Relaxed structures: amorphous Co56P19Ge14Zr11

A learned potential made each cell by melting and quenching, and DFT then relaxed it at 0 K.

A cell of the glass, with its volume free (Co55Ge14P19Zr11), relaxed in r2SCAN:
99
Lattice="10.8201 0 0 0 10.8201 0 0 0 10.8201" pbc="T T T"
Zr 7.522 6.37 0.268
Co 3.792 2.232 0.427
Co 10.156 6.773 0.471
Ge 1.616 7.448 0.476
Co 0.43 9.429 0.566
Ge 3.538 4.554 0.677
Ge 10.773 1.142 0.826
Co 7.164 9.262 0.771
Zr 4.794 10.596 0.807
P 9.22 8.658 0.952
Co 2.159 0.239 1.114
Co 1.762 2.919 1.335
Zr 10.318 4.224 1.444
Ge 5.25 7.746 1.433
Co 8.704 2.026 1.709
Co 5.808 2.098 1.84
Co 2.974 8.458 1.948
P 7.251 0.424 2.014
Co 1.993 5.702 2.076
Co 9.388 10.405 2.101
Co 3.364 1.592 2.738
P 8.877 6.155 2.675
Co 4.031 3.906 2.796
Co 6.846 6.886 2.907
Zr 0.332 7.749 3.033
P 3.207 10.323 3.033
Co 7.304 9.303 3.134
Zr 7.292 3.799 3.204
P 5.266 5.54 3.403
Ge 1.48 3.736 3.475
Co 4.843 8.824 3.507
Zr 0.765 0.466 3.64
Co 5.739 0.333 3.733
Ge 9.756 2.65 3.816
Ge 3.03 6.968 3.869
Co 8.309 0.834 4.025
P 4.88 2.357 4.086
P 9.356 9.722 4.099
Co 9.72 5.035 4.402
Co 8.748 7.546 4.553
Co 2.39 9.112 4.579
Co 1.494 5.539 4.895
Co 5.313 6.993 4.985
Co 3.495 0.592 5.127
Co 5.222 4.24 5.133
Co 2.927 3.084 5.183
Co 7.336 5.555 5.151
Co 6.542 9.146 5.318
Co 0.024 9.036 5.379
P 10.593 6.682 5.507
Co 6.427 2.082 5.571
P 4.376 9.328 5.606
Co 0.327 3.218 5.726
Co 8.604 3.193 5.794
P 7.389 0.228 5.867
P 1.66 1.451 5.957
Ge 3.367 5.113 6.264
P 7.341 7.416 6.326
Co 3.452 7.463 6.432
Zr 9.962 0.724 6.546
P 6.761 4.051 6.708
Co 1.26 7.656 6.765
Ge 4.391 2.026 6.909
Co 5.419 10.737 6.977
Co 5.534 5.881 7.099
Co 9.494 7.608 7.143
Co 8.787 5.209 7.208
Co 7.917 9.6 7.445
Zr 2.41 10.111 7.354
Co 5.458 8.332 7.504
Zr 0.826 5.145 7.589
P 10.728 9.311 7.608
P 9.856 3.178 7.656
Co 1.037 2 7.978
Zr 7.275 1.87 8.096
Co 7.375 7.081 8.455
Ge 2.661 7.139 8.688
Zr 3.716 4.072 8.791
Co 6.792 4.548 8.929
P 4.475 9.823 8.972
Co 4.778 1.144 9.077
P 9.436 6.537 9.059
P 5.421 6.18 9.236
Co 0.471 7.894 9.169
P 8.835 10.812 9.215
Co 6.647 10.103 9.279
Co 0.318 10.65 9.338
Co 9.671 1.949 9.551
Co 9.699 4.543 9.553
Co 8.937 8.658 9.625
Ge 2.481 1.042 9.669
Ge 0.919 3.25 9.908
Co 5.636 8.191 10.006
Co 2.71 9.237 10.148
Ge 5.741 2.861 10.282
Co 1.414 5.426 10.267
Co 7.329 1.035 10.674
Co 3.814 6.638 10.652
Ge 8.086 3.456 10.795

A cell of the glass, with its volume free (Co57Ge14P19Zr11), relaxed in r2SCAN:
101
Lattice="10.8035 0 0 0 10.8035 0 0 0 10.8035" pbc="T T T"
P 5.491 6.436 0.126
P 9.956 7.826 0.217
Co 3.416 10.086 0.164
Co 1.896 1.924 0.265
Ge 0.098 0.279 0.539
Zr 8.884 3.178 0.543
Co 2.511 4.976 0.499
Co 10.219 5.677 0.58
Co 1.114 8.799 0.848
P 7.047 0.563 0.931
Ge 4.365 3.566 0.939
Zr 5.871 8.873 0.864
Co 8.579 9.34 1
Co 6.561 4.439 1.24
Ge 0.754 3.795 1.3
Co 9.041 0.845 1.81
Ge 1.253 6.468 1.862
Co 1.951 0.128 2.048
Zr 4.56 0.868 2.139
Ge 8.52 5.634 2.1
P 3.403 9.086 2.093
Co 6.94 2.319 2.369
Co 2.714 2.777 2.393
Co 6.352 6.399 2.389
Zr 3.882 6.461 2.464
Co 10.036 7.585 2.455
Co 0.348 1.94 2.555
Ge 10.398 9.889 2.882
Ge 7.687 8.153 3.05
Co 5.038 3.954 3.199
Co 10.178 4.396 3.159
Co 1.549 8.453 3.159
P 9.121 2.459 3.303
Co 5.279 8.679 3.453
Zr 7.346 10.776 3.531
Co 7.517 4.23 3.684
P 1.532 0.85 4.094
P 3.221 4.562 4.206
Co 3.073 10.005 4.153
Co 1.355 3.468 4.275
Co 1.67 6.118 4.267
P 5.922 2.443 4.418
Co 8.852 6.305 4.433
Co 10.017 0.83 4.557
Co 3.448 1.836 4.566
Co 9.238 8.91 4.728
P 5.051 10.476 4.747
Zr 6.216 6.384 4.959
P 10.716 5.317 5.128
Co 7.935 2.125 5.171
P 2.242 8.071 5.207
Co 0.741 9.792 5.357
Co 10.07 3.251 5.577
Co 3.737 6.266 5.601
Co 4.531 3.727 5.699
Co 6.731 9.205 5.703
P 8.217 4.41 5.761
Co 0.059 7.425 5.917
Co 4.404 8.47 5.95
P 8.464 10.675 5.876
Co 1.147 1.736 6.105
Co 5.454 1.282 6.292
Ge 8.35 7.56 6.459
P 3.376 2.261 6.744
Zr 2.951 10.574 6.687
Zr 1.988 4.61 6.835
Co 6.657 3.452 6.871
Co 9.419 1.328 7.16
Co 9.664 9.396 7.244
Ge 5.172 5.266 7.29
Co 10.25 5.186 7.384
P 5.431 10.08 7.397
Co 7.747 5.589 7.508
P 0.026 2.946 7.682
Ge 3.196 7.214 7.722
Co 1.227 8.671 7.686
Co 7.415 10.576 7.771
Ge 0.538 0.139 7.9
Co 4.562 3.099 8.384
Zr 6.082 7.673 8.39
Ge 6.902 1.867 8.496
Co 2.086 2.181 8.489
Co 8.852 3.293 8.623
Co 9.386 7.316 8.579
Co 3.948 9.231 8.695
Co 4.035 5.68 9.305
P 2.653 4.055 9.406
P 9.204 5.284 9.422
Zr 1.076 6.561 9.442
Co 10.588 1.595 9.523
Zr 6.546 4.496 9.515
Ge 8.084 9.151 9.496
Co 0.435 3.98 9.606
P 1.994 9.016 9.705
Co 10.493 9.435 9.658
Co 5.858 10.656 9.793
Ge 3.901 1.254 9.851
Co 8.463 0.721 9.984
Co 5.987 2.222 10.688
Co 7.823 6.721 10.783
Co 3.424 7.542 10.788

A cell of the glass, with its volume free (Co55Ge14P19Zr11), relaxed in r2SCAN:
99
Lattice="10.8017 0 0 0 10.8017 0 0 0 10.8017" pbc="T T T"
Co 4.644 1.271 0.05
Co 7.845 4.671 0.086
Co 0.099 0.102 0.162
Co 8.306 0.573 0.306
Zr 1.243 6.327 0.282
Ge 2.459 0.765 0.708
Co 0.906 2.467 0.868
Zr 3.806 3.855 0.951
P 9.572 6.698 1.025
Ge 6.922 8.421 1.059
Ge 9.009 2.579 1.172
Co 10.298 4.588 1.169
Co 6.651 2.68 1.269
Co 5.399 6.677 1.395
Co 10.753 8.485 1.487
P 6.361 4.824 1.72
Zr 4.402 9.624 1.671
P 9.561 10.256 1.746
Co 7.829 6.596 2.227
Co 7.291 10.554 2.206
P 1.352 4.048 2.295
Ge 4.989 1.497 2.396
Co 0.973 10.766 2.354
Ge 1.994 8.492 2.525
Co 8.3 4.29 2.684
Co 2.344 2.032 2.999
Co 10.422 2.574 2.999
Ge 4.241 7.109 3.245
Co 8.794 8.562 3.228
Co 5.288 3.659 3.278
Co 2.937 5.148 3.262
Co 6.29 8.353 3.283
Zr 0.143 6.291 3.376
Co 9.439 0.25 3.725
Co 6.217 5.816 3.807
Co 5.325 10.662 3.927
Zr 7.574 2.044 4.074
Co 2.779 10.167 4.158
P 0.736 0.55 4.348
Co 0.414 9.125 4.292
P 7.364 10.089 4.393
Co 1.196 3.783 4.514
P 9.657 3.999 4.471
Co 8.584 5.977 4.575
Co 2.489 7.579 4.646
Ge 3.596 3.181 4.768
P 9.67 7.83 5.111
Co 4.272 5.564 5.28
Co 10.4 2.087 5.447
P 1.882 5.635 5.402
Co 2.242 1.459 5.548
Co 7.513 8.162 5.547
Zr 4.889 8.418 5.56
P 4.093 0.194 5.721
Co 5.823 3.719 5.803
P 6.8 5.707 5.89
Co 6.426 0.051 6.247
Co 8.334 3.959 6.181
Co 0.62 7.308 6.162
Co 10.62 4.844 6.337
Zr 9.358 10.238 6.296
Co 4.555 2.097 6.774
Zr 2.049 9.475 6.815
Ge 7.39 2.023 6.962
Co 3.131 6.62 7.015
P 0.858 1.106 7.18
Zr 1.894 3.539 7.26
Zr 8.886 6.723 7.337
Co 6.018 6.787 7.591
Co 9.72 2.136 7.674
Ge 4.556 4.757 7.712
Ge 6.987 9.084 7.74
Co 4.576 10.256 7.725
P 9.322 4.264 8.152
Co 6.994 4.457 8.192
Ge 0.828 6.066 8.218
P 4.261 8.192 8.219
Co 10.753 8.251 8.328
Co 10.676 10.488 8.487
Co 8.028 0.269 8.577
Co 5.785 1.418 8.618
P 3.54 0.852 8.969
Co 2.359 7.683 9.055
Co 3.822 3.002 9.172
Co 1.482 1.579 9.277
Co 2.809 5.254 9.287
Co 7.943 2.587 9.536
P 7.295 6.38 9.459
P 9.774 1.293 9.669
Co 9.561 5.984 9.755
Co 5.931 8.083 9.759
Co 10.295 3.445 9.882
P 1.719 3.607 10.005
Co 5.435 5.214 9.966
P 5.897 3.071 10.072
Zr 8.994 8.824 10.096
Ge 1.145 9.111 10.198
Ge 6.26 10.459 10.263
Ge 3.922 6.972 10.556

A cell of the glass, with its volume free (Co57Ge14P19Zr11), relaxed in r2SCAN:
101
Lattice="10.8585 0 0 0 10.8585 0 0 0 10.8585" pbc="T T T"
Zr 9.813 6.478 0.019
Ge 7.758 1.495 0.123
Co 2.878 6.578 0.066
Co 10.433 9.545 0.145
Zr 10.834 1.37 0.175
Co 5.439 0.965 0.456
Co 8.793 3.559 0.509
Co 6.178 9.298 0.601
Zr 3.143 9.581 0.589
P 8.371 8.928 0.786
Co 4.161 3.347 0.937
Ge 4.864 7.468 1.059
P 7.068 4.757 1.165
Ge 1.138 7.848 1.233
P 10.691 3.936 1.325
Co 7.268 6.951 1.356
Ge 3.265 1.287 1.581
P 2.96 4.957 1.695
Co 1.796 3.116 1.843
Co 0.856 5.656 2.023
Co 9.746 7.921 2.198
Ge 0.405 10.267 2.215
P 5.824 10.699 2.268
Ge 9.091 2.098 2.502
Zr 6.316 2.5 2.522
Co 3.011 6.947 2.707
Co 7.392 9.22 2.743
Co 4.718 8.892 2.864
Zr 5.18 5.39 3.032
Co 2.263 9.237 3.132
Zr 8.833 5.198 3.16
Co 3.797 2.849 3.37
Co 0.047 3.476 3.514
P 6.866 7.356 3.509
Co 4.078 0.243 3.708
Co 10.663 0.981 3.756
P 1.785 2.062 3.881
Ge 0.297 6.935 3.915
Ge 8.903 10.174 4.12
Co 6.668 0.336 4.366
Co 8.881 7.703 4.403
Co 0.155 9.228 4.426
Zr 2.187 4.716 4.46
Co 8.851 2.635 4.778
P 7.142 3.963 4.845
P 5.135 1.789 4.925
Co 5.079 7.908 4.863
Co 1.916 0.138 4.993
Co 2.297 7.356 5.014
P 3.31 9.301 5.047
Co 6.771 6.037 5.205
Co 5.056 3.906 5.256
P 10.384 4.162 5.51
Co 7.089 9.036 5.531
Co 3.21 2.11 5.752
Co 0.76 2.399 5.819
Ge 10.632 0.242 6.037
Ge 4.286 5.966 5.954
Co 10.494 6.334 6.143
Co 8.308 0.366 6.2
P 8.333 6.95 6.306
Co 6.864 2.33 6.385
Co 8.49 4.568 6.553
Co 9.352 8.915 6.566
Zr 4.641 10.753 6.774
Co 3.806 8.059 6.959
Zr 1.185 8.847 7.003
Co 2.085 6.096 7.102
Ge 2.667 3.826 7.162
Co 6.182 7.646 7.199
Co 9.495 2.408 7.266
Co 6.241 4.886 7.304
Co 1.773 0.628 7.444
Co 0.399 4.268 7.605
Co 4.821 2.971 7.664
Co 7.085 9.792 7.83
P 8.113 1.014 8.248
Co 8.902 6.526 8.265
Co 10.193 0.157 8.38
P 0.249 6.383 8.354
P 0.735 2.253 8.515
Co 7.433 3.236 8.529
Co 4.09 5.566 8.523
Co 6.04 1.331 8.8
P 2.838 7.367 8.815
Co 3.081 9.605 8.752
Ge 9.607 8.714 8.891
P 6.141 6.335 8.963
Ge 9.476 4.162 9.126
Zr 3.229 1.389 9.518
Ge 5.262 10.162 9.521
P 1.212 10.349 9.478
Co 4.799 7.89 9.567
P 4.398 3.749 9.664
Co 1.027 8.025 9.687
Co 7.433 7.971 9.737
Co 7.617 5.337 9.996
Co 8.204 10.407 9.963
Zr 1.703 4.415 10.105
Co 6.281 3.245 10.61
Co 5.233 5.489 10.845
